Relaxed structures from a DFT study of Si on Hf's site in a stack of orthorhombic Hf0.5Zr0.5O2 between W(001) electrodes

They can include metastable forms and reference structures, such as a clean host or a free molecule. Learned potentials proposed many of the starting structures, and made any amorphous part.

A periodic cell (Hf29O120SiW78Zr30), relaxed in r2SCAN:
258
Lattice="11.3919 0 0 0.3881 11.6729 0 0.2704 -0.4301 26.0584" pbc="T T T"
W 10.182 6.977 0.028
W 10.866 2.447 0.09
W 3.976 3.349 0.1
W 8.286 4.251 0.065
W 9.465 11.474 0.06
W 8.672 2.047 1.442
W 10.546 4.741 1.427
W 9.797 9.204 1.439
W 2.791 10.079 1.425
W 7.231 10.999 1.427
W 11.258 0.237 1.461
W 1.705 2.946 1.473
W 6.14 3.83 1.489
W 3.59 5.589 1.518
W 7.976 6.538 1.452
W 0.982 7.439 1.458
W 5.417 8.346 1.504
W 4.224 1.153 1.552
W 5.011 10.556 3.048
W 2.063 0.698 3.107
W 6.476 1.597 3.066
W 10.891 2.504 3.11
W 8.332 4.292 3.122
W 1.341 5.17 3.072
W 5.778 6.092 3.083
W 10.173 6.984 3.091
W 3.193 7.859 3.059
W 7.607 8.773 3.076
W 0.621 9.67 3.095
W 9.446 11.459 3.088
W 3.915 3.397 3.16
W 7.225 11.01 4.537
W 11.26 0.264 4.616
W 4.262 1.149 4.613
W 8.681 2.051 4.61
W 1.718 2.951 4.631
W 10.524 4.748 4.597
W 7.971 6.552 4.632
W 0.977 7.429 4.617
W 5.396 8.314 4.631
W 9.823 9.221 4.638
W 2.82 10.126 4.576
W 6.129 3.855 4.662
W 3.551 5.637 4.655
W 6.47 1.587 6.181
W 1.317 5.148 6.212
W 5.777 6.086 6.202
W 3.145 7.887 6.176
W 7.643 8.847 6.219
W 0.656 9.716 6.225
W 5.016 10.529 6.176
W 9.424 11.459 6.19
W 2.069 0.675 6.27
W 10.87 2.532 6.252
W 3.967 3.456 6.34
W 8.315 4.317 6.284
W 10.145 6.958 6.261
W 7.199 11.055 7.51
W 4.32 1.19 7.612
W 1.726 2.924 7.646
W 2.889 10.11 7.639
W 11.074 0.266 7.685
W 10.494 4.774 7.686
W 0.909 7.44 7.701
W 8.629 2.019 7.753
W 3.429 5.789 7.817
W 7.915 6.85 7.791
W 5.398 8.017 7.773
W 6.331 3.919 7.897
W 10.119 9.182 7.906
O 7.204 2.716 9.244
O 4.295 7.177 9.162
O 9.826 0.985 9.32
O 1.948 6.213 9.267
O 6.966 10.943 9.43
O 4.439 1.125 9.619
O 0.987 2.455 9.646
O 3.157 10.398 9.629
Hf 2.391 0.76 9.756
O 11.028 4.801 9.755
O 9.632 9.721 9.819
Hf 7.706 9.102 9.99
Hf 9.15 5.852 10.123
Hf 10.39 2.783 10.233
Hf 1.716 4.354 10.23
Hf 6.388 1.127 10.314
Hf 4.219 8.876 10.322
Hf 0.911 7.487 10.543
Hf 11.017 11.1 10.52
Si 5.897 5.154 10.625
O 5.991 8.957 11.316
O 1.1 -0.159 11.367
O 7.409 5.721 11.433
O 10.475 6.856 11.363
O 11.813 9.21 11.424
O 9.383 4.175 11.493
O 3.331 4.394 11.454
O 5.068 6.39 11.52
O 2.65 1.83 11.559
O 7.867 2.009 11.59
O 2.754 8.058 11.558
O 7.485 11.212 11.687
O 10.421 1.306 11.769
O 5.833 3.862 11.778
O 0.512 3.496 11.893
O 1.369 5.925 11.861
O 8.31 8.296 11.872
O 5.256 1.223 12.102
O 3.957 10.374 12.056
O 10.033 10.624 12.309
Zr 0.945 1.582 12.707
Zr 4.102 2.82 12.651
Zr 7.721 3.771 12.71
Zr 3.318 6.142 12.685
Zr 6.574 7.437 12.725
Zr 2.093 9.909 12.705
Zr 11.006 5.131 12.805
Zr 10.111 8.629 12.756
Zr 5.765 10.922 12.806
Zr 8.524 0.53 12.859
O 10.428 6.881 13.937
O 1.086 -0.127 13.963
O 2.625 2.063 14.049
O 9.467 4.402 14.015
O 3.525 4.546 13.998
O 4.992 6.753 14.011
O 0.574 9.028 14.007
O 5.966 9.166 13.964
O 8.005 2.251 14.12
O 7.476 11.404 14.176
O 7.011 4.986 14.338
O 2.57 7.222 14.403
O 11.556 2.571 14.474
O 5.349 2.863 14.488
O 0.824 5.171 14.505
O 7.763 7.503 14.456
O 4.643 0.179 14.604
O 9.806 0.531 14.605
O 9.508 9.479 14.609
O 3.21 9.833 14.57
Hf 2.747 0.166 15.324
Hf 9.72 2.498 15.348
Hf 1.886 3.589 15.306
Hf 5.186 4.843 15.286
Hf 8.749 5.938 15.276
Hf 0.704 7.213 15.261
Hf 4.267 8.271 15.289
Hf 7.589 9.528 15.314
Hf 11.227 10.596 15.258
Hf 6.327 1.308 15.366
O 10.31 6.658 16.436
O 3.4 4.335 16.541
O 5.806 9.002 16.533
O 1.329 11.335 16.546
O 2.473 1.843 16.57
O 7.867 1.999 16.632
O 9.354 4.195 16.552
O 4.905 6.518 16.59
O 11.841 8.847 16.625
O 7.32 11.162 16.622
O 0.696 3.593 17.012
O 5.858 3.9 17.029
O 7.602 5.94 17.029
O 1.363 6.245 17.02
O 3.129 8.284 17.038
O 8.244 8.545 17.022
O 10.069 10.625 16.972
O 5.175 1.292 17.08
O 10.326 1.589 17.087
O 3.746 10.912 17.098
Zr 11.001 5.136 17.744
Zr 10.087 8.65 17.82
Zr 8.636 0.435 17.857
Zr 0.815 1.531 17.873
Zr 4.114 2.829 17.889
Zr 7.702 3.901 17.88
Zr 3.207 6.291 17.86
Zr 6.541 7.493 17.857
Zr 2.058 9.813 17.912
Zr 5.627 10.952 17.86
O 10.431 6.921 18.938
O 7.04 -0.185 19.118
O 1.185 -0.096 19.121
O 2.576 2.155 19.125
O 9.53 4.424 19.114
O 3.554 4.626 19.091
O 5.963 9.297 19.116
O 8.004 2.274 19.206
O 5.082 6.83 19.244
O 0.557 9.125 19.367
O 9.442 9.776 19.404
O 9.812 0.566 19.532
O 0.869 5.219 19.504
O 4.657 0.305 19.612
O 11.523 2.577 19.578
O 5.316 2.889 19.649
O 7.065 4.955 19.626
O 2.648 7.283 19.62
O 7.858 7.637 19.552
O 3.359 9.813 19.624
Hf 0.684 7.17 20.213
Hf 8.85 6.051 20.312
Hf 7.61 9.649 20.263
Hf 6.446 1.323 20.44
Hf 9.664 2.536 20.431
Hf 1.793 3.616 20.365
Hf 5.146 4.981 20.364
Hf 2.829 0.046 20.459
Hf 4.361 8.327 20.609
Hf 11.124 10.715 20.584
O 10.424 6.68 21.412
O 3.293 4.41 21.639
O 7.536 11.176 21.603
O 2.538 1.815 21.666
O 9.456 4.312 21.723
O 6.169 8.904 21.713
O 1.458 11.202 21.691
O 7.94 2.199 21.795
O 10.295 1.041 21.895
O 4.851 6.498 21.872
O 10.351 9.557 21.925
O 0.567 3.425 22.031
O 5.79 3.874 22.01
O 7.677 6.248 22.007
O 1.339 6.407 21.971
O 5.253 1.196 22.116
O 4.102 10.793 22.116
O 3.116 8.275 22.266
Zr 4.154 2.789 22.592
Zr 7.598 4.301 22.729
Zr 0.781 1.341 22.764
Zr 11.183 5.318 22.787
Zr 6.022 10.981 22.996
Zr 3.064 6.289 23.053
Zr 6.416 7.415 23.334
Zr 8.892 1.249 23.527
Zr 2.863 9.867 23.63
O 6.954 0.678 24.036
O 1.512 5.067 24.008
O 8.034 8.486 23.966
Zr 10.184 8.95 23.957
O 0.921 9.247 24.025
O 1.939 0.293 24.102
O 6.576 5.433 24.131
O 10.372 6.655 24.091
O 5.195 9.402 24.132
O 9.775 11.032 24.108
O 10.867 1.92 24.219
O 8.51 3.286 24.222
O 3.849 3.448 24.352
W 6.437 0.856 25.91
W 1.766 5.055 25.924
W 5.163 10.261 25.935
W 2.435 0.141 26.037
W 5.985 5.862 25.955
W 3.632 7.172 25.971
W 7.818 8.29 26.019
W 0.903 9.235 26.043

A periodic cell (Hf29O120SiW78Zr30), relaxed in r2SCAN:
258
Lattice="11.3919 0 0 0.3881 11.6729 0 0.2704 -0.4301 26.0584" pbc="T T T"
W 10.168 6.961 0.03
W 10.833 2.431 0.087
W 3.929 3.33 0.099
W 8.25 4.24 0.067
W 9.441 11.462 0.063
W 8.638 2.032 1.443
W 10.508 4.727 1.428
W 9.767 9.191 1.444
W 2.76 10.066 1.434
W 7.2 10.981 1.431
W 11.226 0.222 1.466
W 4.194 1.136 1.544
W 1.666 2.931 1.473
W 6.103 3.817 1.485
W 3.557 5.574 1.51
W 7.946 6.526 1.458
W 0.952 7.43 1.464
W 5.388 8.335 1.507
W 2.026 0.677 3.104
W 6.44 1.58 3.064
W 10.847 2.486 3.109
W 3.876 3.379 3.147
W 8.291 4.28 3.127
W 1.299 5.156 3.063
W 5.746 6.077 3.081
W 10.136 6.972 3.102
W 3.161 7.842 3.065
W 7.574 8.756 3.085
W 0.587 9.655 3.107
W 4.974 10.539 3.054
W 9.411 11.441 3.094
W 7.189 10.992 4.541
W 11.223 0.247 4.627
W 4.223 1.124 4.6
W 8.639 2.038 4.612
W 1.668 2.926 4.619
W 10.475 4.737 4.599
W 3.508 5.62 4.639
W 0.943 7.421 4.624
W 5.357 8.296 4.637
W 9.791 9.209 4.649
W 2.783 10.105 4.597
W 6.087 3.841 4.653
W 7.935 6.544 4.652
W 6.429 1.575 6.173
W 10.814 2.518 6.247
W 1.258 5.125 6.187
W 5.738 6.065 6.202
W 3.122 7.867 6.202
W 7.59 8.823 6.237
W 0.629 9.702 6.247
W 4.976 10.515 6.181
W 9.384 11.447 6.195
W 2.033 0.664 6.274
W 3.904 3.415 6.29
W 8.265 4.312 6.306
W 10.11 6.959 6.289
W 7.154 11.055 7.515
W 4.284 1.18 7.596
W 1.677 2.91 7.641
W 11.018 0.283 7.699
W 10.445 4.763 7.678
W 0.925 7.397 7.69
W 2.892 10.076 7.695
W 8.547 2.03 7.759
W 3.375 5.622 7.756
W 5.343 7.99 7.767
W 6.176 3.933 7.891
W 7.865 6.863 7.862
W 10.083 9.217 7.897
O 7.108 2.757 9.225
O 1.892 6.167 9.222
O 9.8 0.937 9.332
O 4.376 6.926 9.295
O 6.861 10.938 9.426
O 4.446 1.193 9.602
O 0.903 2.419 9.603
Hf 2.411 0.822 9.743
O 10.979 4.787 9.723
O 3.215 10.445 9.658
O 9.672 9.775 9.819
Hf 7.739 9.177 10.028
Si 5.002 5.468 10.081
Hf 10.321 2.769 10.214
Hf 1.726 4.284 10.247
Hf 6.402 1.141 10.311
Hf 9.12 5.869 10.279
Hf 4.248 8.892 10.332
Hf 0.974 7.457 10.554
Hf 11.071 11.121 10.564
O 3.633 4.744 10.999
O 6.029 9.024 11.321
O 1.197 -0.07 11.372
O 2.642 2.213 11.423
O 10.537 6.873 11.38
O 0.489 9.232 11.399
O 7.89 2.023 11.546
O 9.373 4.13 11.45
O 5.182 6.495 11.513
O 2.787 8.041 11.537
O 7.561 11.22 11.64
O 10.451 1.302 11.763
O 0.462 3.51 11.877
O 1.45 5.848 11.856
O 8.359 8.463 11.916
O 7.813 5.889 11.963
O 5.231 1.145 12.089
O 5.834 3.827 12.077
O 3.987 10.339 12.071
O 10.123 10.652 12.357
Zr 0.99 1.646 12.687
Zr 4.232 2.818 12.662
Zr 7.693 3.85 12.705
Zr 3.416 6.218 12.681
Zr 6.678 7.408 12.699
Zr 2.121 9.938 12.724
Zr 8.551 0.567 12.836
Zr 10.168 8.65 12.773
Zr 5.838 10.857 12.784
Zr 11.029 5.138 12.852
O 1.097 -0.116 13.944
O 3.492 4.522 13.856
O 10.467 6.896 13.95
O 2.652 2.005 14
O 9.526 4.384 14.041
O 5.055 6.71 14.013
O 0.618 9.034 14.011
O 5.978 9.16 13.998
O 7.983 2.244 14.102
O 7.514 11.376 14.141
O 2.623 7.231 14.384
O 11.581 2.577 14.451
O 0.852 5.183 14.529
O 7.775 7.502 14.527
O 4.685 0.139 14.612
O 9.811 0.553 14.612
O 5.259 2.823 14.618
O 7.073 4.885 14.556
O 9.552 9.472 14.635
O 3.226 9.831 14.582
Hf 2.784 0.162 15.304
Hf 9.708 2.519 15.327
Hf 1.913 3.567 15.276
Hf 5.19 4.83 15.281
Hf 8.771 5.933 15.295
Hf 0.742 7.224 15.274
Hf 4.328 8.272 15.283
Hf 7.622 9.52 15.317
Hf 11.245 10.622 15.25
Hf 6.353 1.279 15.357
O 10.349 6.673 16.443
O 2.511 1.857 16.541
O 3.408 4.365 16.489
O 1.356 11.355 16.532
O 7.882 2.03 16.62
O 9.394 4.2 16.571
O 4.946 6.532 16.58
O 0.485 8.865 16.62
O 5.831 9.025 16.553
O 7.355 11.182 16.605
O 0.739 3.602 16.999
O 1.387 6.267 17.041
O 3.165 8.294 17.03
O 10.109 10.643 16.986
O 5.221 1.296 17.109
O 10.344 1.61 17.077
O 5.847 3.954 17.096
O 7.679 5.962 17.111
O 8.265 8.579 17.059
O 3.764 10.932 17.11
Zr 11.024 5.136 17.743
Zr 8.655 0.458 17.84
Zr 0.836 1.537 17.848
Zr 3.241 6.303 17.85
Zr 10.124 8.659 17.817
Zr 4.131 2.838 17.862
Zr 7.72 3.918 17.879
Zr 6.57 7.503 17.865
Zr 2.081 9.822 17.895
Zr 5.653 10.952 17.854
O 10.437 6.922 18.942
O 7.065 -0.194 19.108
O 1.184 -0.095 19.113
O 2.594 2.143 19.105
O 9.55 4.418 19.126
O 3.553 4.621 19.068
O 5.967 9.296 19.129
O 8.007 2.276 19.198
O 5.098 6.82 19.235
O 0.574 9.121 19.356
O 9.467 9.76 19.421
O 9.814 0.569 19.529
O 0.873 5.216 19.515
O 4.678 0.283 19.625
O 11.535 2.569 19.565
O 2.669 7.275 19.623
O 7.854 7.638 19.584
O 3.36 9.81 19.626
O 5.298 2.879 19.672
O 7.085 4.934 19.671
Hf 0.698 7.168 20.206
Hf 1.803 3.605 20.346
Hf 8.86 6.051 20.312
Hf 7.627 9.652 20.263
Hf 2.834 0.046 20.442
Hf 6.452 1.315 20.427
Hf 9.672 2.541 20.419
Hf 5.151 4.969 20.351
Hf 4.377 8.323 20.593
Hf 11.134 10.716 20.568
O 10.434 6.684 21.414
O 2.536 1.813 21.647
O 3.292 4.418 21.626
O 7.551 11.177 21.606
O 9.466 4.311 21.734
O 6.176 8.915 21.724
O 1.467 11.2 21.689
O 7.943 2.202 21.788
O 10.297 1.036 21.892
O 4.862 6.501 21.863
O 10.37 9.565 21.931
O 0.571 3.422 22.021
O 5.787 3.889 22.019
O 7.7 6.257 22.029
O 1.34 6.426 21.979
O 5.267 1.193 22.114
O 4.1 10.808 22.12
O 3.131 8.279 22.261
Zr 4.158 2.78 22.559
Zr 7.601 4.301 22.723
Zr 0.778 1.345 22.755
Zr 11.186 5.317 22.78
Zr 3.07 6.291 23.031
Zr 6.023 10.97 22.987
Zr 6.423 7.409 23.325
Zr 8.88 1.24 23.514
Zr 2.857 9.875 23.611
Zr 10.184 8.945 23.937
O 6.943 0.663 24.043
O 1.517 5.059 24
O 8.03 8.486 23.978
O 0.918 9.242 24.027
O 1.921 0.291 24.104
O 6.569 5.428 24.135
O 10.366 6.649 24.095
O 5.176 9.4 24.129
O 9.755 11.02 24.112
O 10.853 1.912 24.215
O 8.481 3.269 24.225
O 3.825 3.364 24.337
W 6.427 0.834 25.919
W 1.737 5.058 25.914
W 5.132 10.243 25.934
W 2.409 0.127 26.035
W 5.961 5.854 25.951
W 3.605 7.157 25.972
W 7.796 8.28 26.027
W 0.882 9.227 26.045

A periodic cell (Hf29O120SiW78Zr30), relaxed in r2SCAN:
258
Lattice="11.3919 0 0 0.3881 11.6729 0 0.2704 -0.4301 26.0584" pbc="T T T"
W 10.18 6.973 0.028
W 10.858 2.444 0.087
W 3.965 3.347 0.096
W 8.277 4.248 0.065
W 9.46 11.47 0.058
W 8.665 2.043 1.44
W 10.538 4.737 1.427
W 9.79 9.199 1.439
W 2.785 10.075 1.423
W 7.225 10.994 1.425
W 11.251 0.232 1.459
W 4.217 1.149 1.548
W 1.696 2.942 1.469
W 6.132 3.826 1.486
W 3.584 5.586 1.516
W 7.97 6.533 1.455
W 0.976 7.435 1.459
W 5.411 8.342 1.506
W 5.003 10.549 3.047
W 2.055 0.693 3.103
W 6.468 1.591 3.063
W 10.883 2.499 3.107
W 8.325 4.288 3.123
W 1.332 5.166 3.073
W 5.772 6.087 3.087
W 10.165 6.979 3.093
W 3.188 7.854 3.062
W 7.599 8.767 3.079
W 0.614 9.664 3.095
W 9.438 11.452 3.086
W 3.905 3.392 3.154
W 7.216 11.002 4.535
W 11.251 0.256 4.614
W 4.252 1.141 4.606
W 8.674 2.046 4.607
W 1.705 2.946 4.625
W 10.514 4.745 4.599
W 7.964 6.546 4.643
W 0.971 7.424 4.619
W 5.39 8.307 4.638
W 9.817 9.215 4.636
W 2.812 10.12 4.576
W 6.12 3.846 4.654
W 3.546 5.633 4.655
W 6.459 1.583 6.175
W 10.857 2.527 6.248
W 1.306 5.144 6.214
W 5.776 6.066 6.214
W 3.144 7.882 6.183
W 7.637 8.842 6.221
W 0.647 9.707 6.225
W 5.008 10.526 6.174
W 9.413 11.45 6.186
W 2.059 0.667 6.265
W 3.942 3.444 6.319
W 8.306 4.312 6.285
W 10.14 6.957 6.272
W 7.182 11.049 7.513
W 4.305 1.197 7.607
W 1.708 2.918 7.644
W 2.879 10.115 7.641
W 11.065 0.257 7.681
W 8.622 2.002 7.75
W 10.478 4.77 7.684
W 0.924 7.436 7.699
W 6.279 3.825 7.849
W 3.433 5.77 7.824
W 7.92 6.877 7.83
W 5.403 7.994 7.781
W 10.104 9.195 7.905
O 7.189 2.715 9.232
O 4.287 7.19 9.182
O 9.813 0.955 9.314
O 1.926 6.214 9.251
O 6.886 10.93 9.428
O 4.436 1.167 9.624
O 0.956 2.436 9.642
O 3.168 10.42 9.625
Hf 2.394 0.782 9.745
O 10.989 4.81 9.75
O 9.639 9.745 9.819
Hf 7.713 9.137 10.021
Hf 10.361 2.765 10.199
Hf 1.669 4.346 10.175
Hf 9.119 5.862 10.249
Hf 6.388 1.128 10.308
Hf 4.228 8.901 10.32
Hf 11.033 11.102 10.531
Si 5.111 4.881 10.551
Hf 0.938 7.487 10.554
O 3.524 4.435 11.208
O 5.989 8.937 11.334
O 1.124 -0.135 11.369
O 10.512 6.862 11.383
O 0.443 9.221 11.421
O 2.648 1.907 11.542
O 9.396 4.109 11.47
O 5.075 6.322 11.522
O 7.857 2.017 11.576
O 2.771 8.068 11.563
O 5.811 3.837 11.745
O 7.513 11.204 11.659
O 10.428 1.311 11.754
O 1.43 5.88 11.844
O 0.537 3.51 11.888
O 7.729 5.832 11.858
O 8.329 8.41 11.903
O 5.266 1.19 12.118
O 3.968 10.385 12.056
O 10.074 10.645 12.333
Zr 0.942 1.598 12.697
Zr 4.129 2.754 12.681
Zr 7.703 3.825 12.678
Zr 3.323 6.208 12.726
Zr 6.634 7.354 12.689
Zr 2.103 9.931 12.712
Zr 8.528 0.55 12.844
Zr 11.024 5.117 12.832
Zr 10.129 8.643 12.77
Zr 5.8 10.87 12.801
O 3.516 4.529 13.902
O 10.448 6.884 13.942
O 1.091 -0.117 13.962
O 2.628 2.043 14.048
O 9.483 4.394 14.014
O 5.015 6.751 14.006
O 0.596 9.036 14.016
O 5.966 9.174 14.001
O 7.99 2.257 14.104
O 7.495 11.392 14.159
O 7.02 4.932 14.428
O 2.593 7.232 14.402
O 11.553 2.587 14.454
O 5.319 2.848 14.502
O 0.846 5.184 14.508
O 7.762 7.5 14.482
O 4.656 0.17 14.599
O 9.807 0.544 14.6
O 9.529 9.474 14.627
O 3.219 9.834 14.571
Hf 2.763 0.16 15.325
Hf 9.701 2.51 15.331
Hf 1.881 3.578 15.301
Hf 5.177 4.84 15.28
Hf 8.75 5.935 15.272
Hf 0.704 7.228 15.274
Hf 4.312 8.288 15.289
Hf 7.602 9.521 15.313
Hf 11.231 10.613 15.257
Hf 6.341 1.294 15.353
O 10.322 6.662 16.433
O 3.401 4.342 16.501
O 1.339 11.337 16.544
O 2.477 1.847 16.565
O 7.869 2.012 16.623
O 9.364 4.198 16.554
O 4.92 6.525 16.58
O 11.849 8.854 16.63
O 5.819 9.013 16.556
O 7.331 11.174 16.611
O 0.706 3.599 17.005
O 5.85 3.92 17.04
O 1.371 6.254 17.023
O 3.144 8.295 17.032
O 8.251 8.559 17.038
O 10.082 10.637 16.977
O 5.185 1.298 17.076
O 10.331 1.599 17.074
O 7.631 5.951 17.056
O 3.756 10.918 17.104
Zr 11.004 5.139 17.744
Zr 8.643 0.449 17.849
Zr 10.096 8.661 17.824
Zr 0.815 1.533 17.868
Zr 4.117 2.833 17.877
Zr 7.704 3.912 17.875
Zr 3.218 6.307 17.854
Zr 6.556 7.496 17.866
Zr 2.067 9.815 17.912
Zr 5.64 10.956 17.859
O 10.434 6.925 18.937
O 7.049 -0.181 19.113
O 1.189 -0.091 19.12
O 2.581 2.159 19.118
O 9.534 4.426 19.115
O 3.557 4.631 19.07
O 5.966 9.304 19.127
O 8.005 2.28 19.2
O 5.085 6.835 19.241
O 0.561 9.128 19.367
O 9.45 9.78 19.409
O 9.818 0.573 19.525
O 0.87 5.221 19.504
O 4.663 0.306 19.612
O 11.524 2.581 19.571
O 5.312 2.89 19.647
O 7.067 4.957 19.631
O 2.653 7.288 19.614
O 7.86 7.642 19.565
O 3.36 9.816 19.627
Hf 0.688 7.173 20.21
Hf 8.853 6.053 20.313
Hf 7.617 9.656 20.267
Hf 6.447 1.327 20.435
Hf 9.665 2.541 20.425
Hf 1.795 3.617 20.358
Hf 5.145 4.981 20.356
Hf 2.833 0.049 20.456
Hf 4.371 8.332 20.608
Hf 11.125 10.721 20.584
O 10.428 6.684 21.412
O 3.295 4.415 21.627
O 7.54 11.183 21.604
O 2.537 1.817 21.66
O 9.458 4.316 21.724
O 6.174 8.911 21.718
O 1.46 11.205 21.689
O 7.942 2.203 21.79
O 10.296 1.041 21.891
O 4.854 6.502 21.868
O 10.35 9.565 21.926
O 0.568 3.426 22.026
O 5.79 3.88 22.006
O 7.682 6.252 22.012
O 1.341 6.413 21.97
O 5.255 1.2 22.113
O 4.102 10.798 22.117
O 3.12 8.278 22.264
Zr 4.155 2.791 22.581
Zr 7.599 4.304 22.727
Zr 0.781 1.344 22.761
Zr 11.185 5.321 22.784
Zr 3.067 6.295 23.049
Zr 6.022 10.981 22.995
Zr 6.417 7.415 23.334
Zr 8.889 1.249 23.522
Zr 2.863 9.869 23.629
O 6.951 0.679 24.036
O 1.515 5.069 24.005
O 8.034 8.485 23.97
Zr 10.184 8.95 23.954
O 0.921 9.246 24.023
O 1.934 0.293 24.101
O 6.575 5.432 24.133
O 10.37 6.653 24.091
O 5.194 9.401 24.13
O 9.769 11.031 24.106
O 10.863 1.92 24.215
O 8.502 3.283 24.221
O 3.845 3.437 24.345
W 6.436 0.852 25.91
W 1.761 5.054 25.921
W 5.158 10.256 25.934
W 2.428 0.14 26.035
W 5.981 5.858 25.956
W 3.627 7.171 25.971
W 7.814 8.285 26.021
W 0.897 9.231 26.042
